Relaxed structures from a DFT study of the Si-terminated fluorite CoSi2(111) / 3.3 O atoms per nm² / Si-terminated fluorite CoSi2(111) junction

They can include metastable forms and reference structures, such as a clean host or a free molecule. Learned potentials proposed many of the starting structures, and made any amorphous part.

The stack (Co40O2Si80), relaxed in r2SCAN under constraints:
122
Lattice="6.5102 0 0 -3.2551 9.3966 0 0 0 38" pbc="T T F"
Si 2.17 0 6.5
Si 5.425 1.879 6.5
Si 2.17 3.759 6.5
Si -1.085 5.638 6.5
Si 2.17 7.517 6.5
Co 0 0 7.267
Co 3.255 1.879 7.267
Co 0 3.759 7.267
Co 3.255 5.638 7.267
Co 0 7.517 7.267
Si 4.34 0 8.034
Si 1.085 1.879 8.034
Si 4.34 3.759 8.034
Si 1.085 5.638 8.034
Si -2.17 7.517 8.034
Si 0 0 9.569
Si 3.255 1.879 9.569
Si 0 3.759 9.569
Si 3.255 5.638 9.569
Si 0 7.517 9.569
Co 4.34 0 10.336
Co 1.085 1.879 10.336
Co 4.34 3.759 10.336
Co 1.085 5.638 10.336
Co -2.17 7.517 10.336
Si 2.17 0 11.103
Si 5.425 1.879 11.103
Si 2.17 3.759 11.103
Si -1.085 5.638 11.103
Si 2.17 7.517 11.103
Si 4.359 0.006 12.639
Si 1.08 1.903 12.644
Si 4.328 3.763 12.642
Si 1.076 5.613 12.638
Si -2.158 7.518 12.635
Co 2.192 0.034 13.388
Co 5.418 1.905 13.419
Co 2.169 3.759 13.448
Co -1.094 5.625 13.417
Co 2.175 7.487 13.372
Si 0.002 7.518 14.089
Si 3.255 9.383 14.082
Si 3.257 1.905 14.242
Si 0.01 3.771 14.226
Si 3.258 5.633 14.21
Si 2.159 0.008 15.663
Si 5.423 1.97 15.698
Si 2.19 3.793 15.748
Si -1.131 5.57 15.717
Si 2.161 7.459 15.661
Co -0.05 7.418 16.347
Co 3.214 9.319 16.285
Co 3.255 1.928 16.631
Co 0.033 3.789 16.588
Co 3.265 5.657 16.573
Si 1.034 9.379 16.853
Si -2.144 7.551 17.311
Si 4.394 3.824 17.422
Si 1.124 5.695 17.362
Si 1.24 2.196 17.6
O 0.229 0.856 17.906
O 1.012 8.808 18.427
Si 0.001 7.468 18.732
Si 3.356 5.84 18.911
Si 3.385 2.113 19.022
Si 0.117 3.969 18.971
Si 0.207 0.285 19.48
Co 1.207 5.875 19.745
Co -2.015 7.736 19.702
Co 4.486 4.006 19.759
Co 4.537 0.345 20.047
Co 1.291 2.246 19.985
Si 2.372 4.093 20.616
Si -0.949 5.871 20.584
Si 2.327 7.694 20.635
Si 2.337 0.259 20.669
Si 5.59 2.205 20.672
Si 4.492 4.031 22.123
Si 1.231 5.893 22.107
Si -2.017 7.759 22.091
Si 1.239 2.146 22.244
Si 4.496 0.281 22.25
Co 2.304 0.234 22.944
Co 2.335 4.039 22.915
Co -0.928 5.905 22.885
Co 2.333 7.759 22.914
Co 5.575 2.177 22.961
Si 0.136 0.261 23.693
Si 3.398 2.146 23.698
Si 0.165 4.051 23.695
Si 3.423 5.901 23.691
Si 0.161 7.761 23.689
Si 2.326 0.268 25.229
Si 5.581 2.147 25.229
Si 2.326 4.026 25.229
Si -0.929 5.906 25.229
Si 2.326 7.785 25.229
Co 0.156 0.268 25.996
Co 3.411 2.147 25.996
Co 0.156 4.026 25.996
Co 3.411 5.906 25.996
Co 0.156 7.785 25.996
Si 4.496 0.268 26.763
Si 1.241 2.147 26.763
Si 4.496 4.026 26.763
Si 1.241 5.906 26.763
Si -2.014 7.785 26.763
Si 0.156 0.268 28.298
Si 3.411 2.147 28.298
Si 0.156 4.026 28.298
Si 3.411 5.906 28.298
Si 0.156 7.785 28.298
Co 4.496 0.268 29.065
Co 1.241 2.147 29.065
Co 4.496 4.026 29.065
Co 1.241 5.906 29.065
Co -2.014 7.785 29.065
Si 2.326 0.268 29.832
Si 5.581 2.147 29.832
Si 2.326 4.026 29.832
Si -0.929 5.906 29.832
Si 2.326 7.785 29.832

The stack (Co40O2Si80), relaxed in r2SCAN under constraints:
122
Lattice="6.5102 0 0 -3.2551 9.3966 0 0 0 38" pbc="T T F"
Si 2.17 0 6.5
Si 5.425 1.879 6.5
Si 2.17 3.759 6.5
Si -1.085 5.638 6.5
Si 2.17 7.517 6.5
Co 0 0 7.267
Co 3.255 1.879 7.267
Co 0 3.759 7.267
Co 3.255 5.638 7.267
Co 0 7.517 7.267
Si 4.34 0 8.034
Si 1.085 1.879 8.034
Si 4.34 3.759 8.034
Si 1.085 5.638 8.034
Si -2.17 7.517 8.034
Si 0 0 9.569
Si 3.255 1.879 9.569
Si 0 3.759 9.569
Si 3.255 5.638 9.569
Si 0 7.517 9.569
Co 4.34 0 10.336
Co 1.085 1.879 10.336
Co 4.34 3.759 10.336
Co 1.085 5.638 10.336
Co -2.17 7.517 10.336
Si 2.17 0 11.103
Si 5.425 1.879 11.103
Si 2.17 3.759 11.103
Si -1.085 5.638 11.103
Si 2.17 7.517 11.103
Si 4.333 0.01 12.639
Si 1.103 1.881 12.638
Si 4.347 3.757 12.636
Si 1.089 5.642 12.637
Si -2.181 7.525 12.636
Co 5.458 1.877 13.399
Co 2.182 3.762 13.434
Co -1.087 5.646 13.406
Co 2.151 7.538 13.422
Co -1.1 9.387 13.409
Si 3.283 1.85 14.133
Si 3.276 5.711 14.146
Si -0.024 3.78 14.161
Si -0.007 7.52 14.198
Si 3.256 9.384 14.209
Si 2.159 4.012 15.584
Si 5.403 1.815 15.675
Si -1.098 5.674 15.682
Si 2.128 7.518 15.742
Si -1.118 9.299 15.711
Co 3.301 1.699 16.404
Co -0.091 3.769 16.537
Co 3.22 5.652 16.529
Co -0.04 7.474 16.536
O 1.671 2.763 16.597
Co 3.237 9.363 16.551
Si 4.437 4.038 17.299
Si 1.058 9.288 17.336
Si 1.046 5.659 17.358
Si -2.203 7.501 17.361
Si 0.746 1.726 17.536
O 3.718 2.712 18.034
Si -0.063 3.762 18.941
Si 3.176 5.646 18.89
Si -0.076 7.459 18.87
Si 3.146 9.268 18.937
Si 3.092 1.701 19.218
Co 0.974 1.82 19.698
Co 4.27 3.743 19.728
Co 1.023 5.597 19.678
Co -2.236 7.451 19.689
Co 0.992 9.327 19.687
Si 5.341 1.81 20.527
Si 2.066 3.724 20.51
Si -1.152 5.592 20.485
Si 2.092 7.456 20.485
Si -1.207 9.276 20.526
Si 0.984 1.819 22.035
Si 4.25 3.713 22.021
Si 0.995 5.588 22.009
Si -2.261 7.447 22.019
Si 0.994 9.324 22.019
Co 5.32 1.818 22.792
Co 2.07 3.704 22.784
Co -1.171 5.577 22.78
Co 2.086 7.458 22.781
Co -1.179 9.335 22.792
Si 3.155 1.824 23.549
Si -0.097 3.7 23.551
Si 3.164 5.579 23.551
Si -0.088 7.456 23.551
Si 3.16 9.337 23.552
Si 5.334 1.826 25.09
Si 2.079 3.705 25.09
Si -1.176 5.585 25.09
Si 2.079 7.464 25.09
Si -1.176 9.343 25.09
Co 3.164 1.826 25.857
Co -0.091 3.705 25.857
Co 3.164 5.585 25.857
Co -0.091 7.464 25.857
Co 3.164 9.343 25.857
Si 0.994 1.826 26.624
Si 4.249 3.705 26.624
Si 0.994 5.585 26.624
Si -2.261 7.464 26.624
Si 0.994 9.343 26.624
Si 3.164 1.826 28.159
Si -0.091 3.705 28.159
Si 3.164 5.585 28.159
Si -0.091 7.464 28.159
Si 3.164 9.343 28.159
Co 0.994 1.826 28.926
Co 4.249 3.705 28.926
Co 0.994 5.585 28.926
Co -2.261 7.464 28.926
Co 0.994 9.343 28.926
Si 5.334 1.826 29.693
Si 2.079 3.705 29.693
Si -1.176 5.585 29.693
Si 2.079 7.464 29.693
Si -1.176 9.343 29.693

The stack (Co40O2Si80), relaxed in r2SCAN under constraints:
122
Lattice="6.5102 0 0 -3.2551 9.3966 0 0 0 38" pbc="T T F"
Si 2.17 0 6.5
Si 5.425 1.879 6.5
Si 2.17 3.759 6.5
Si -1.085 5.638 6.5
Si 2.17 7.517 6.5
Co 0 0 7.267
Co 3.255 1.879 7.267
Co 0 3.759 7.267
Co 3.255 5.638 7.267
Co 0 7.517 7.267
Si 4.34 0 8.034
Si 1.085 1.879 8.034
Si 4.34 3.759 8.034
Si 1.085 5.638 8.034
Si -2.17 7.517 8.034
Si 0 0 9.569
Si 3.255 1.879 9.569
Si 0 3.759 9.569
Si 3.255 5.638 9.569
Si 0 7.517 9.569
Co 4.34 0 10.336
Co 1.085 1.879 10.336
Co 4.34 3.759 10.336
Co 1.085 5.638 10.336
Co -2.17 7.517 10.336
Si 2.17 0 11.103
Si 5.425 1.879 11.103
Si 2.17 3.759 11.103
Si -1.085 5.638 11.103
Si 2.17 7.517 11.103
Si 4.333 0.008 12.638
Si 1.084 1.891 12.63
Si 4.33 3.757 12.636
Si 1.096 5.638 12.639
Si -2.161 7.517 12.634
Co 2.158 0.023 13.415
Co 5.431 1.885 13.394
Co 2.162 3.752 13.448
Co -1.07 5.624 13.409
Co 2.172 7.529 13.413
Si 3.261 5.645 14.127
Si -0.012 7.529 14.131
Si -0.004 0.012 14.176
Si 3.265 1.878 14.181
Si -0.001 3.752 14.199
Si 5.441 1.9 15.617
Si 2.158 0.04 15.691
Si 2.196 3.72 15.726
Si -1.113 5.591 15.675
Si 2.152 7.568 15.671
Co 3.265 5.67 16.437
Co -0.089 7.506 16.449
Co 3.351 1.878 16.545
Co 6.474 0.078 16.562
Co -0.016 3.703 16.629
Si 1.059 5.629 16.928
Si -2.227 7.544 17.147
Si 1.033 9.329 17.18
Si 1.198 1.87 17.25
Si 4.267 3.845 17.266
Co 5.401 1.844 18.122
O 1.437 6.082 18.579
Si 0.314 7.479 18.647
Si 3.18 5.771 18.787
Si 3.167 1.837 18.858
Si -0.011 3.741 18.911
Si -3.07 9.204 18.858
Co 1.001 1.81 19.592
Co 4.198 3.773 19.609
O -0.79 6.729 19.58
Co 1.139 9.31 19.566
Si 2.21 0.048 20.437
Si 2.083 3.615 20.435
Si 5.38 1.833 20.503
Si -0.942 5.355 20.461
Si 2.469 7.725 20.497
Co 3.176 5.638 21.103
Si 1.093 1.818 21.979
Si 4.351 3.591 22.013
Si 1.121 9.338 21.983
Si 1.029 5.549 22.081
Si -2.135 7.525 22.116
Co -1.147 5.569 22.638
Co 2.194 3.735 22.692
Co 2.189 7.404 22.695
Co -1.036 9.342 22.692
Co 5.458 1.791 22.763
Si 3.265 1.822 23.534
Si 0.004 3.694 23.541
Si 0.024 7.455 23.544
Si 3.273 9.318 23.549
Si 3.27 5.562 23.613
Si 5.439 1.812 25.057
Si 2.184 3.691 25.057
Si -1.071 5.57 25.057
Si 2.184 7.45 25.057
Si -1.071 9.329 25.057
Co 3.269 1.812 25.824
Co 0.014 3.691 25.824
Co 3.269 5.57 25.824
Co 0.014 7.45 25.824
Co 3.269 9.329 25.824
Si 1.099 1.812 26.592
Si 4.354 3.691 26.592
Si 1.099 5.57 26.592
Si -2.156 7.45 26.592
Si 1.099 9.329 26.592
Si 3.269 1.812 28.126
Si 0.014 3.691 28.126
Si 3.269 5.57 28.126
Si 0.014 7.45 28.126
Si 3.269 9.329 28.126
Co 1.099 1.812 28.893
Co 4.354 3.691 28.893
Co 1.099 5.57 28.893
Co -2.156 7.45 28.893
Co 1.099 9.329 28.893
Si 5.439 1.812 29.661
Si 2.184 3.691 29.661
Si -1.071 5.57 29.661
Si 2.184 7.45 29.661
Si -1.071 9.329 29.661

The stack (Co40O2Si80), relaxed in r2SCAN under constraints:
122
Lattice="6.5102 0 0 -3.2551 9.3966 0 0 0 38" pbc="T T F"
Si 2.17 0 6.5
Si 5.425 1.879 6.5
Si 2.17 3.759 6.5
Si -1.085 5.638 6.5
Si 2.17 7.517 6.5
Co 0 0 7.267
Co 3.255 1.879 7.267
Co 0 3.759 7.267
Co 3.255 5.638 7.267
Co 0 7.517 7.267
Si 4.34 0 8.034
Si 1.085 1.879 8.034
Si 4.34 3.759 8.034
Si 1.085 5.638 8.034
Si -2.17 7.517 8.034
Si 0 0 9.569
Si 3.255 1.879 9.569
Si 0 3.759 9.569
Si 3.255 5.638 9.569
Si 0 7.517 9.569
Co 4.34 0 10.336
Co 1.085 1.879 10.336
Co 4.34 3.759 10.336
Co 1.085 5.638 10.336
Co -2.17 7.517 10.336
Si 2.17 0 11.103
Si 5.425 1.879 11.103
Si 2.17 3.759 11.103
Si -1.085 5.638 11.103
Si 2.17 7.517 11.103
Si 4.336 0.022 12.638
Si 1.081 1.87 12.638
Si 4.35 3.762 12.644
Si 1.094 5.645 12.637
Si -2.16 7.526 12.644
Co 2.172 0.003 13.419
Co 5.426 1.888 13.42
Co 2.167 3.741 13.397
Co -1.063 5.644 13.412
Co 2.168 7.549 13.397
Si 3.239 5.644 14.076
Si 0.007 0.016 14.187
Si 3.261 1.878 14.186
Si 0.009 3.757 14.189
Si 0.011 7.531 14.188
Si 2.214 0.051 15.705
Si 5.467 1.843 15.707
Si 2.138 3.71 15.682
Si -1.039 5.647 15.688
Si 2.14 7.59 15.679
Co 3.188 5.652 16.259
Co 0.038 0.049 16.541
Co 3.29 1.846 16.538
Co 0.005 3.756 16.556
Co 0.009 7.533 16.555
Si 4.359 3.719 16.912
Si -2.143 7.581 16.92
Si 1.038 5.642 17.334
Si 1.138 1.909 17.365
Si 1.138 9.384 17.363
O 3.679 4.438 18.241
O 3.676 6.825 18.224
Si 0.074 0.102 18.899
Si 3.328 1.782 18.898
Si 0.051 3.729 18.906
Si 0.053 7.554 18.903
Si 3.208 5.638 19.308
Co 1.191 1.909 19.71
Co 1.078 5.641 19.706
Co 1.19 9.372 19.708
Co 4.386 3.676 19.87
Co -2.124 7.596 19.859
Si 2.261 0.021 20.52
Si 5.519 1.86 20.523
Si 2.148 3.749 20.607
Si -1.041 5.639 20.591
Si 2.151 7.534 20.603
Si 4.393 0.013 22.057
Si 1.137 1.877 22.059
Si 4.396 3.741 22.117
Si 1.105 5.644 22.08
Si -2.114 7.546 22.111
Co 2.237 0.024 22.843
Co 5.492 1.864 22.845
Co 2.2 3.768 22.858
Co -1.054 5.644 22.859
Co 2.202 7.519 22.856
Si 3.313 1.895 23.614
Si 0.035 3.759 23.62
Si 3.289 5.644 23.619
Si 0.036 7.528 23.618
Si -3.197 9.391 23.614
Si 2.22 0.011 25.155
Si 5.475 1.891 25.155
Si 2.22 3.77 25.155
Si -1.035 5.649 25.155
Si 2.22 7.529 25.155
Co 0.05 0.011 25.922
Co 3.305 1.891 25.922
Co 0.05 3.77 25.922
Co 3.305 5.649 25.922
Co 0.05 7.529 25.922
Si 4.39 0.011 26.689
Si 1.135 1.891 26.689
Si 4.39 3.77 26.689
Si 1.135 5.649 26.689
Si -2.12 7.529 26.689
Si 0.05 0.011 28.224
Si 3.305 1.891 28.224
Si 0.05 3.77 28.224
Si 3.305 5.649 28.224
Si 0.05 7.529 28.224
Co 4.39 0.011 28.991
Co 1.135 1.891 28.991
Co 4.39 3.77 28.991
Co 1.135 5.649 28.991
Co -2.12 7.529 28.991
Si 2.22 0.011 29.758
Si 5.475 1.891 29.758
Si 2.22 3.77 29.758
Si -1.035 5.649 29.758
Si 2.22 7.529 29.758

The stack (Co40O2Si80), relaxed in r2SCAN under constraints:
122
Lattice="6.5102 0 0 -3.2551 9.3966 0 0 0 38" pbc="T T F"
Si 2.17 0 6.5
Si 5.425 1.879 6.5
Si 2.17 3.759 6.5
Si -1.085 5.638 6.5
Si 2.17 7.517 6.5
Co 0 0 7.267
Co 3.255 1.879 7.267
Co 0 3.759 7.267
Co 3.255 5.638 7.267
Co 0 7.517 7.267
Si 4.34 0 8.034
Si 1.085 1.879 8.034
Si 4.34 3.759 8.034
Si 1.085 5.638 8.034
Si -2.17 7.517 8.034
Si 0 0 9.569
Si 3.255 1.879 9.569
Si 0 3.759 9.569
Si 3.255 5.638 9.569
Si 0 7.517 9.569
Co 4.34 0 10.336
Co 1.085 1.879 10.336
Co 4.34 3.759 10.336
Co 1.085 5.638 10.336
Co -2.17 7.517 10.336
Si 2.17 0 11.103
Si 5.425 1.879 11.103
Si 2.17 3.759 11.103
Si -1.085 5.638 11.103
Si 2.17 7.517 11.103
Si 1.103 1.874 12.549
Si 4.329 0.016 12.615
Si 4.342 3.761 12.635
Si 1.093 5.632 12.616
Si -2.192 7.532 12.603
Co -1.105 5.682 13.405
Co 2.17 0.029 13.491
Co 5.486 1.886 13.468
Co 2.154 3.715 13.461
Co 2.14 7.517 13.487
Si 3.237 9.355 14.029
Si 3.327 1.88 14.132
Si -0.033 3.861 14.121
Si 3.28 5.6 14.141
Si -0.041 7.509 14.132
Co 1.062 1.852 14.933
Si 2.04 7.265 15.649
Si 5.266 2.063 15.709
Si -0.985 5.695 15.718
Si 2.259 3.848 15.76
Si -1.219 9.267 15.765
Co 3.138 1.806 16.515
Co 0.032 3.766 16.451
Co 3.374 5.72 16.526
O 1.723 8.519 16.619
Si 4.327 3.773 17.303
Si 1.127 5.582 17.27
Si -1.945 7.54 17.286
O 0.015 0.82 17.388
Si 3.951 0.018 17.496
Si 1.096 2.104 17.485
Si 3.193 5.762 18.847
Si 6.4 0.148 18.91
Si 3.172 2.014 18.933
Si -0.064 3.827 18.871
Si -0.119 7.602 18.961
Co 0.979 5.732 19.536
Co 4.261 3.895 19.592
Co -2.301 7.716 19.602
Co 4.312 0.105 19.683
Co 1.03 1.992 19.816
Si 2.174 0.126 20.428
Si 5.316 2.088 20.402
Si 2.111 3.927 20.439
Si -1.178 5.748 20.419
Si 2.051 7.523 20.379
Co 6.41 0.114 21.226
Si 1.016 5.756 21.934
Si 4.128 0.112 22.028
Si 4.279 3.871 21.957
Si -2.212 7.537 21.974
Si 1.05 2.1 22.078
Co 1.976 0.103 22.717
Co 5.348 1.931 22.692
Co 2.133 3.933 22.748
Co -1.133 5.726 22.721
Co 2.096 7.679 22.668
Si 3.167 1.996 23.513
Si -0.08 3.857 23.514
Si 3.189 5.797 23.512
Si -0.084 7.631 23.508
Si 6.392 0.103 23.614
Si 2.086 0.117 25.045
Si 5.341 1.996 25.045
Si 2.086 3.876 25.045
Si -1.169 5.755 25.045
Si 2.086 7.634 25.045
Co 6.426 0.117 25.812
Co 3.171 1.996 25.812
Co -0.084 3.876 25.812
Co 3.171 5.755 25.812
Co -0.084 7.634 25.812
Si 4.256 0.117 26.58
Si 1.001 1.996 26.58
Si 4.256 3.876 26.58
Si 1.001 5.755 26.58
Si -2.254 7.634 26.58
Si 6.426 0.117 28.114
Si 3.171 1.996 28.114
Si -0.084 3.876 28.114
Si 3.171 5.755 28.114
Si -0.084 7.634 28.114
Co 4.256 0.117 28.881
Co 1.001 1.996 28.881
Co 4.256 3.876 28.881
Co 1.001 5.755 28.881
Co -2.254 7.634 28.881
Si 2.086 0.117 29.648
Si 5.341 1.996 29.648
Si 2.086 3.876 29.648
Si -1.169 5.755 29.648
Si 2.086 7.634 29.648

The stack (Co42O2Si84), relaxed in r2SCAN under constraints:
128
Lattice="6.5102 0 0 -3.2551 9.3966 0 0 0 38" pbc="T T F"
Si 2.17 0 6.5
Si 5.425 1.879 6.5
Si 2.17 3.759 6.5
Si -1.085 5.638 6.5
Si 2.17 7.517 6.5
Co 0 0 7.267
Co 3.255 1.879 7.267
Co 0 3.759 7.267
Co 3.255 5.638 7.267
Co 0 7.517 7.267
Si 4.34 0 8.034
Si 1.085 1.879 8.034
Si 4.34 3.759 8.034
Si 1.085 5.638 8.034
Si -2.17 7.517 8.034
Si 0 0 9.569
Si 3.255 1.879 9.569
Si 0 3.759 9.569
Si 3.255 5.638 9.569
Si 0 7.517 9.569
Co 4.34 0 10.336
Co 1.085 1.879 10.336
Co 4.34 3.759 10.336
Co 1.085 5.638 10.336
Co -2.17 7.517 10.336
Si 2.17 0 11.103
Si 5.425 1.879 11.103
Si 2.17 3.759 11.103
Si -1.085 5.638 11.103
Si 2.17 7.517 11.103
Si 1.095 1.876 12.629
Si 4.339 3.761 12.632
Si 1.076 5.651 12.637
Si -2.176 7.509 12.63
Si 1.079 9.392 12.632
Co 5.44 1.874 13.393
Co 2.157 3.767 13.409
Co -1.097 5.645 13.43
Co 2.172 7.526 13.427
Co -1.1 9.38 13.42
Si 3.254 1.875 14.119
Si 0.012 0.002 14.209
Si -0.008 3.762 14.171
Si 3.239 5.641 14.182
Si -0.006 7.518 14.194
Si 5.49 1.849 15.609
Si 2.186 7.564 15.644
Si 2.19 0 15.691
Si 2.161 3.74 15.671
Si -1.104 5.631 15.69
Co 3.316 1.872 16.368
Co -0.033 3.739 16.535
Co 0.094 0.026 16.647
Co 3.219 5.644 16.566
Co 0.036 7.512 16.557
Si 1.035 5.566 17.129
Si 4.266 3.756 17.155
Si -2.113 7.493 17.176
Si 1.259 1.977 17.275
Si 4.007 0.131 17.578
Co 5.397 1.923 17.942
Co 2.113 7.486 17.99
O 1.704 2.909 18.838
Si 3.447 5.7 18.805
Si 6.284 0.015 18.877
Si 0.049 3.644 18.858
Si -0.045 7.442 18.878
O -0.384 9.235 18.931
Si 5.362 1.839 20.34
Si 2.171 7.432 20.337
Si 2.221 3.479 20.441
Si -1.085 5.565 20.372
Si -0.963 9.38 20.577
Co 3.225 5.484 20.975
Co -3.171 9.315 21.04
Co 0.008 3.736 21.095
Co 0.01 7.361 21.134
Co 3.336 1.787 21.374
Si 1.069 1.823 21.902
Si 4.382 3.707 21.925
Si 1.13 5.538 21.923
Si -2.173 7.395 21.879
Si 1.165 9.249 21.904
Si 0.017 3.684 23.439
Si 3.274 5.548 23.389
Si 0.023 7.426 23.447
Si -3.22 9.307 23.408
Si 3.267 1.795 23.575
Co 1.085 1.798 24.191
Co 4.36 3.692 24.203
Co 1.12 5.555 24.192
Co -2.159 7.418 24.167
Co 1.12 9.302 24.189
Si 5.442 1.796 24.979
Si 2.184 3.679 24.975
Si -1.053 5.561 24.973
Si 2.197 7.427 24.968
Si -1.079 9.298 24.962
Si 1.104 1.794 26.501
Si 4.359 3.673 26.501
Si 1.104 5.553 26.501
Si -2.151 7.432 26.501
Si 1.104 9.311 26.501
Co 5.444 1.794 27.269
Co 2.189 3.673 27.269
Co -1.066 5.553 27.269
Co 2.189 7.432 27.269
Co -1.066 9.311 27.269
Si 3.274 1.794 28.036
Si 0.019 3.673 28.036
Si 3.274 5.553 28.036
Si 0.019 7.432 28.036
Si 3.274 9.311 28.036
Si 5.444 1.794 29.57
Si 2.189 3.673 29.57
Si -1.066 5.553 29.57
Si 2.189 7.432 29.57
Si -1.066 9.311 29.57
Co 3.274 1.794 30.337
Co 0.019 3.673 30.337
Co 3.274 5.553 30.337
Co 0.019 7.432 30.337
Co 3.274 9.311 30.337
Si 1.104 1.794 31.105
Si 4.359 3.673 31.105
Si 1.104 5.553 31.105
Si -2.151 7.432 31.105
Si 1.104 9.311 31.105

The stack (Co39O2Si78), relaxed in r2SCAN under constraints:
119
Lattice="6.5102 0 0 -3.2551 9.3966 0 0 0 38" pbc="T T F"
Si 2.17 0 6.5
Si 5.425 1.879 6.5
Si 2.17 3.759 6.5
Si -1.085 5.638 6.5
Si 2.17 7.517 6.5
Co 0 0 7.267
Co 3.255 1.879 7.267
Co 0 3.759 7.267
Co 3.255 5.638 7.267
Co 0 7.517 7.267
Si 4.34 0 8.034
Si 1.085 1.879 8.034
Si 4.34 3.759 8.034
Si 1.085 5.638 8.034
Si -2.17 7.517 8.034
Si 0 0 9.569
Si 3.255 1.879 9.569
Si 0 3.759 9.569
Si 3.255 5.638 9.569
Si 0 7.517 9.569
Co 4.34 0 10.336
Co 1.085 1.879 10.336
Co 4.34 3.759 10.336
Co 1.085 5.638 10.336
Co -2.17 7.517 10.336
Si 2.17 0 11.103
Si 5.425 1.879 11.103
Si 2.17 3.759 11.103
Si -1.085 5.638 11.103
Si 2.17 7.517 11.103
Si 4.321 0.004 12.629
Si 1.084 1.904 12.625
Si 4.347 3.795 12.629
Si 1.111 5.617 12.637
Si -2.203 7.493 12.612
Co -1.139 9.377 13.35
Co 5.423 1.917 13.438
Co -1.083 5.667 13.423
Co 2.148 7.512 13.432
Co 2.214 3.721 13.531
Si 6.464 0.01 14.109
Si 3.283 1.816 14.112
Si -0.012 3.828 14.156
Si 3.269 5.657 14.23
Si -0.012 7.53 14.171
Si -1.255 9.279 15.542
Si -0.627 1.981 15.606
Si 2.046 3.906 15.732
Si -1.09 5.682 15.714
Si 2.14 7.58 15.679
O 3.136 1.171 15.846
Co 6.406 0.059 16.503
Co -0.004 3.864 16.548
Co 3.284 5.731 16.601
Co -0.019 7.652 16.566
O 3.117 3.412 16.918
Si 4.198 0.334 17.014
Si 1.062 5.792 17.099
Si -2.207 7.633 17.093
Si 6.067 1.097 18.537
Si 2.84 2.924 18.528
Si -0.524 4.687 18.633
Si -0.466 8.539 18.645
Si 2.799 6.56 18.721
Co -2.673 8.547 19.116
Co 3.879 1.014 19.178
Co 0.649 2.885 19.237
Co 0.587 6.649 19.168
Co 3.886 4.783 19.393
Si 1.707 1.019 19.999
Si 4.95 2.863 20.026
Si 1.705 8.533 20.034
Si 1.683 4.744 20.065
Si -1.544 6.665 20.075
Si 3.874 1.007 21.534
Si 0.619 2.876 21.548
Si 0.617 6.64 21.542
Si -2.64 8.532 21.514
Si 3.873 4.754 21.627
Co 1.705 0.993 22.293
Co 4.965 2.868 22.318
Co 1.689 4.764 22.323
Co -1.553 6.662 22.316
Co 1.705 8.512 22.297
Si 6.05 0.989 23.078
Si 2.781 2.873 23.075
Si -0.477 4.766 23.087
Si 2.786 6.646 23.088
Si -0.457 8.527 23.083
Si 1.705 1.008 24.617
Si 4.96 2.888 24.617
Si 1.705 4.767 24.617
Si -1.55 6.646 24.617
Si 1.705 8.526 24.617
Co 6.045 1.008 25.384
Co 2.79 2.888 25.384
Co -0.465 4.767 25.384
Co 2.79 6.646 25.384
Co -0.465 8.526 25.384
Si 3.875 1.008 26.152
Si 0.62 2.888 26.152
Si 3.875 4.767 26.152
Si 0.62 6.646 26.152
Si -2.635 8.526 26.152
Si 6.045 1.008 27.686
Si 2.79 2.888 27.686
Si -0.465 4.767 27.686
Si 2.79 6.646 27.686
Si -0.465 8.526 27.686
Co 3.875 1.008 28.453
Co 0.62 2.888 28.453
Co 3.875 4.767 28.453
Co 0.62 6.646 28.453
Co -2.635 8.526 28.453
Si 1.705 1.008 29.221
Si 4.96 2.888 29.221
Si 1.705 4.767 29.221
Si -1.55 6.646 29.221
Si 1.705 8.526 29.221

One of the parted halves (Co20O2Si40), relaxed in r2SCAN with the first 30 atoms held:
62
Lattice="6.5102 0 0 -3.2551 9.3966 0 0 0 38" pbc="T T F"
Si 2.197 0.116 25.064
Si 5.452 1.996 25.064
Si 2.197 3.875 25.064
Si -1.058 5.754 25.064
Si 2.197 7.634 25.064
Co 0.027 0.116 25.831
Co 3.282 1.996 25.831
Co 0.027 3.875 25.831
Co 3.282 5.754 25.831
Co 0.027 7.634 25.831
Si 4.367 0.116 26.598
Si 1.112 1.996 26.598
Si 4.367 3.875 26.598
Si 1.112 5.754 26.598
Si -2.143 7.634 26.598
Si 0.027 0.116 28.133
Si 3.282 1.996 28.133
Si 0.027 3.875 28.133
Si 3.282 5.754 28.133
Si 0.027 7.634 28.133
Co 4.367 0.116 28.9
Co 1.112 1.996 28.9
Co 4.367 3.875 28.9
Co 1.112 5.754 28.9
Co -2.143 7.634 28.9
Si 2.197 0.116 29.667
Si 5.452 1.996 29.667
Si 2.197 3.875 29.667
Si -1.058 5.754 29.667
Si 2.197 7.634 29.667
O 1.746 5.184 18.011
Si 0.8 3.965 18.64
Si 3.153 5.599 18.841
Si -0.21 7.894 18.941
Si 0.023 0.156 19.047
Si 3.361 2.024 19.021
O -0.516 4.824 19.141
Co 4.339 0.101 19.639
Co 1.131 2.059 19.609
Co -2.32 7.53 19.627
Co 4.339 3.883 19.779
Si 5.473 1.976 20.443
Si -0.813 5.993 20.352
Si 2.051 7.656 20.432
Si 2.143 0.169 20.461
Si 2.339 3.656 20.595
Co 3.177 5.761 21.177
Si 4.38 0.114 21.982
Si 1.105 1.998 22.015
Si 4.43 3.768 22.05
Si -2.145 7.735 21.981
Si 1.037 5.762 22.075
Co -1.125 5.75 22.594
Co 2.213 0.144 22.747
Co 2.205 7.579 22.721
Co 5.485 1.941 22.781
Co 2.22 3.928 22.76
Si 0.032 0.071 23.535
Si 3.29 2.004 23.542
Si 0.021 3.874 23.542
Si 0.015 7.634 23.528
Si 3.308 5.759 23.616
